Trigonal Mg2Cu3Sb from first principles

Mg2Cu3Sb was built from Mg2Ni3As (R-3m; itself a constructed crystal) by replacing Ni by Cu, then replacing As by Sb.

Method
Structure relaxed by r2SCAN in our DFT code. Relaxed separately: the hybrid HSE06 (our DFT code), PBEsol (our DFT code) and the machine-learned potential MACE-MPA-0.

Computing times, on virtual CPUs of a shared AMD EPYC server
Method | k-points | One run
r2SCAN (our DFT code) | 10×10×10 | 69 s on 1 CPU
PBEsol (our DFT code) | 10×10×10 | 42 s on 1 CPU
r2SCAN-L (VASP) | 10×10×10 | not given
r2SCAN+D3(BJ)-ATM (our DFT code) | 10×10×10 | 37 s on 1 CPU
HISS (our DFT code) | 8×8×8 | 40 s on 8 CPUs
HSE06 (our DFT code) | 8×8×8 | 37 s on 8 CPUs
MACE-MPA-0 | n/a | under 1 s on 1 CPU
One run is the wall time to compute the 6-atom cell from scratch, at fixed geometry with those k-points, plus any analysis of its bands, orbitals and charges, which differs between methods.

HSE06 tends to make a metal's bands too wide and its moments too large, so a GGA is often nearer to measurement. The density of states is a broadened average over interpolated bands, and can be 20% or more from the value at the Fermi level itself.

Structure
{"space_group": "R-3m (No. 166, hexagonal axes)", "abc_angstrom": [5.119, 5.119, 12.936], "angles": [90, 90, 120], "sites": [["Mg", "6c", 0, 0, 0.3834], ["Cu", "9d", 0, 0.5, 0.5], ["Sb", "3a", 0, 0, 0]]}

Properties
Property | r2SCAN | HSE06 | PBEsol | MACE-MPA-0
Formation energy (eV/atom) | −0.071 | −0.112 | −0.081 | −0.086
Volume per atom (Å³) | 16.31 | 16.80 | 16.14 | 16.86
Bulk modulus (GPa) | n/a | n/a | 88 | 79
Density of states at E_F (states/eV per atom) | 0.26 | 0.25 | 0.27 | n/a
Shear modulus (GPa) | n/a | n/a | 36 | 33
Debye temperature from elasticity (K) | n/a | n/a | 319 | 306
Highest phonon at Γ (cm⁻¹) | 271 | 261 | 276 | 262

It has no band gap in r2SCAN. It has none in HISS or HSE06 either.

Stability
At 0 K, r2SCAN finds no imaginary vibration at the zone centre.